Relaxed structures: F-43m ZnS(110) on Pnma LaGaO3(001)

2 cells of ZnS(110) on 1 of LaGaO3(001), with [001] along [100]; the film is strained by +2.3% and +2.2% in the plane and −1.5% along its normal. The learned potential PET-MAD placed the film on the substrate, for up to three pairs of terminations. DFT then relaxed up to 6 Å on each side of the interface, with the rest of the substrate held and the rest of the film rigid, and the same atoms of each slab alone.

The interface (14 Ga, 14 La, 42 O, 20 S and 20 Zn atoms), relaxed in r2SCAN+rVV10:
110
Lattice="5.4908 0 0 0 7.7711 0 0 0 50.4" pbc="T T F"
O 4.547 0.043 6.65
O 4.545 3.844 6.65
O 2.488 5.83 7.26
La 0.047 1.947 7.57
La 5.476 5.832 7.574
O 2.627 1.942 7.715
Ga 2.943 3.956 7.655
Ga 2.944 7.705 7.656
O 1.28 4.029 8.807
O 1.281 7.627 8.811
O 3.949 4.169 9.257
O 3.951 7.482 9.255
O 5.372 1.943 9.983
La 2.821 1.944 10.338
Ga 0.012 0.014 10.37
Ga 0.012 3.873 10.37
La 2.604 5.829 10.353
O 0.125 5.828 10.711
O 1.51 0.305 11.61
O 1.51 3.58 11.61
O 4.265 0.287 11.896
O 4.265 3.599 11.896
O 2.795 5.828 12.748
Ga 2.745 0 13.13
La 0.122 1.943 13.101
Ga 2.745 3.886 13.13
La 5.369 5.828 13.158
O 2.696 1.943 13.511
O 1.226 4.173 14.363
O 1.226 7.484 14.363
O 3.972 4.173 14.652
O 3.972 7.484 14.652
O 5.441 1.943 15.503
Ga 0 0 15.885
La 2.867 1.943 15.913
Ga 0 3.886 15.885
La 2.624 5.828 15.856
O 0.05 5.828 16.266
O 1.519 0.287 17.118
O 1.519 3.599 17.118
O 4.265 0.287 17.407
O 4.265 3.599 17.407
O 2.795 5.828 18.258
Ga 2.745 0 18.64
La 0.122 1.943 18.612
Ga 2.745 3.886 18.64
La 5.369 5.828 18.668
O 2.696 1.943 19.021
O 1.195 4.16 19.804
O 1.195 7.497 19.804
O 3.979 4.09 20.198
O 3.979 7.567 20.198
O 5.478 1.943 21.107
La 2.64 5.828 21.288
La 2.918 1.943 21.423
Ga 0.04 3.892 21.413
Ga 0.04 7.764 21.413
O 5.489 5.828 21.717
O 1.688 0.084 22.412
O 1.688 3.802 22.412
O 4.53 0.213 23.193
O 4.53 3.672 23.193
O 2.988 5.828 23.744
Ga 2.776 0 23.959
O 2.664 1.942 24.027
Ga 2.776 3.884 23.959
La 0.111 5.827 24.194
La 0.265 1.942 24.449
O 1.409 4.013 25.267
O 1.409 7.64 25.266
S 3.881 1.933 26.833
S 3.936 5.819 26.78
Zn 2.53 3.922 26.93
Zn 2.53 7.717 26.93
Zn 5.244 1.93 28.71
S 1.103 3.872 28.737
Zn 5.26 5.816 28.691
S 1.103 7.76 28.737
S 3.86 1.928 30.594
Zn 2.53 3.872 30.595
S 3.865 5.813 30.578
Zn 2.53 7.754 30.595
Zn 5.268 1.927 32.458
S 1.117 3.87 32.457
Zn 5.268 5.812 32.458
S 1.117 7.755 32.457
S 3.863 1.927 34.328
Zn 2.523 3.87 34.328
S 3.863 5.812 34.328
Zn 2.523 7.755 34.328
Zn 5.268 1.927 36.199
S 1.117 3.87 36.198
Zn 5.268 5.812 36.199
S 1.117 7.755 36.198
S 3.863 1.927 38.069
Zn 2.523 3.87 38.069
S 3.863 5.812 38.069
Zn 2.523 7.755 38.069
Zn 5.278 1.934 39.913
Zn 5.278 5.82 39.913
S 1.134 3.877 39.954
S 1.134 7.762 39.954
S 3.864 1.939 41.8
S 3.864 5.824 41.8
Zn 2.526 3.882 41.88
Zn 2.526 7.767 41.88
Zn 0.162 1.943 43.227
Zn 0.162 5.829 43.227
S 1.189 -0.001 43.766
S 1.189 3.885 43.766

The strained slab of F-43m ZnS(110) alone (20 S and 20 Zn atoms), relaxed in r2SCAN+rVV10:
40
Lattice="5.4908 0 0 0 7.7711 0 0 0 30.24" pbc="T T F"
S 3.945 1.935 6.618
S 3.946 5.82 6.617
Zn 2.918 3.878 7.156
Zn 2.918 7.764 7.156
Zn 5.284 1.931 8.502
Zn 5.284 5.816 8.502
S 1.131 3.874 8.584
S 1.13 7.759 8.584
S 3.892 1.926 10.431
S 3.892 5.811 10.431
Zn 2.546 3.869 10.467
Zn 2.546 7.754 10.467
Zn 5.28 1.919 12.314
S 1.129 3.861 12.314
Zn 5.28 5.804 12.314
S 1.129 7.747 12.314
S 3.875 1.919 14.184
Zn 2.534 3.861 14.185
S 3.875 5.804 14.184
Zn 2.534 7.747 14.185
Zn 5.28 1.919 16.055
S 1.129 3.861 16.055
Zn 5.28 5.804 16.055
S 1.129 7.747 16.055
S 3.875 1.919 17.925
Zn 2.534 3.861 17.926
S 3.875 5.804 17.925
Zn 2.534 7.747 17.926
Zn 5.29 1.926 19.769
S 1.145 3.869 19.81
Zn 5.29 5.811 19.769
S 1.145 7.754 19.81
S 3.876 1.931 21.656
Zn 2.538 3.874 21.736
S 3.876 5.816 21.656
Zn 2.538 7.759 21.736
Zn 0.174 1.935 23.084
Zn 0.174 5.821 23.084
S 1.2 3.877 23.623
S 1.2 7.762 23.623

The interface (14 Ga, 14 La, 42 O, 20 S and 20 Zn atoms), relaxed in r2SCAN+rVV10:
110
Lattice="5.4908 0 0 0 7.7711 0 0 0 50.4" pbc="T T F"
O 0.704 3.737 6.54
O 4.388 7.751 6.513
O 2.873 5.605 7.2
Ga 2.332 3.85 7.502
La 5.309 5.69 7.502
La 5.369 1.809 7.556
Ga 2.888 7.601 7.567
O 2.819 2.04 7.701
O 1.222 7.546 8.411
O 4.173 4.099 9.053
O 1.477 4.109 9.15
O 3.905 7.564 9.211
O 0.019 1.887 9.976
La 2.812 2.017 10.289
La 2.698 5.786 10.327
Ga 5.462 0.005 10.396
Ga 0.026 3.872 10.367
O 0.095 5.875 10.692
O 1.559 0.274 11.521
O 1.473 3.578 11.689
O 4.265 0.287 11.88
O 4.265 3.599 11.88
O 2.795 5.828 12.731
Ga 2.745 0 13.113
La 0.122 1.943 13.085
Ga 2.745 3.886 13.113
La 5.369 5.828 13.141
O 2.696 1.943 13.495
O 1.226 4.173 14.346
O 1.226 7.484 14.346
O 3.972 4.173 14.635
O 3.972 7.484 14.635
O 5.441 1.943 15.487
La 2.624 5.828 15.84
Ga 0 0 15.868
La 2.867 1.943 15.896
Ga 0 3.886 15.868
O 0.05 5.828 16.25
O 1.519 0.287 17.102
O 1.519 3.599 17.102
O 4.265 0.287 17.39
O 4.265 3.599 17.39
O 2.795 5.828 18.242
Ga 2.745 0 18.623
La 0.122 1.943 18.595
Ga 2.745 3.886 18.623
La 5.369 5.828 18.652
O 2.696 1.943 19.005
O 1.134 7.532 19.747
O 4.117 4.198 19.978
O 1.39 4.097 20.069
O 3.928 7.537 20.189
O 5.432 1.979 21.102
La 2.808 1.959 21.365
Ga 5.417 3.91 21.409
La 2.673 5.827 21.381
Ga 5.468 7.76 21.398
O 0.069 5.806 21.737
O 1.644 0.173 22.289
O 3.856 3.784 22.572
O 4.333 0.116 23.026
O 1.035 3.745 23.273
Ga 2.495 0.028 23.938
O 2.733 5.888 23.889
Ga 2.736 3.844 24.094
O 2.825 1.865 24.227
La 5.314 5.804 24.247
La 5.308 1.954 24.418
O 0.936 7.732 24.993
O 3.985 3.972 25.456
S 1.191 5.589 27.018
S 1.2 2.133 27.083
Zn 2.812 3.892 27.082
Zn 1.881 7.745 27.086
S 3.899 7.739 28.65
Zn 5.258 1.915 28.899
Zn 5.273 5.793 28.866
S 3.991 3.859 29.008
S 1.204 1.877 30.74
S 1.198 5.836 30.727
Zn 2.602 7.739 30.656
Zn 2.463 3.859 30.762
Zn 5.274 1.913 32.589
S 3.934 3.856 32.589
Zn 5.274 5.799 32.589
S 3.934 7.742 32.589
S 1.189 1.913 34.459
Zn 2.529 3.856 34.46
S 1.189 5.799 34.459
Zn 2.529 7.742 34.46
Zn 5.274 1.913 36.33
S 3.934 3.856 36.33
Zn 5.274 5.799 36.33
S 3.934 7.742 36.33
S 1.189 1.913 38.2
Zn 2.529 3.856 38.201
S 1.189 5.799 38.2
Zn 2.529 7.742 38.201
Zn 5.264 1.921 40.044
Zn 5.264 5.806 40.044
S 3.918 3.863 40.085
S 3.918 7.749 40.085
S 1.187 1.925 41.931
S 1.187 5.811 41.931
Zn 2.525 3.868 42.011
Zn 2.525 7.754 42.011
Zn 4.89 1.93 43.358
Zn 4.89 5.815 43.358
S 3.863 3.872 43.898
S 3.863 7.757 43.898
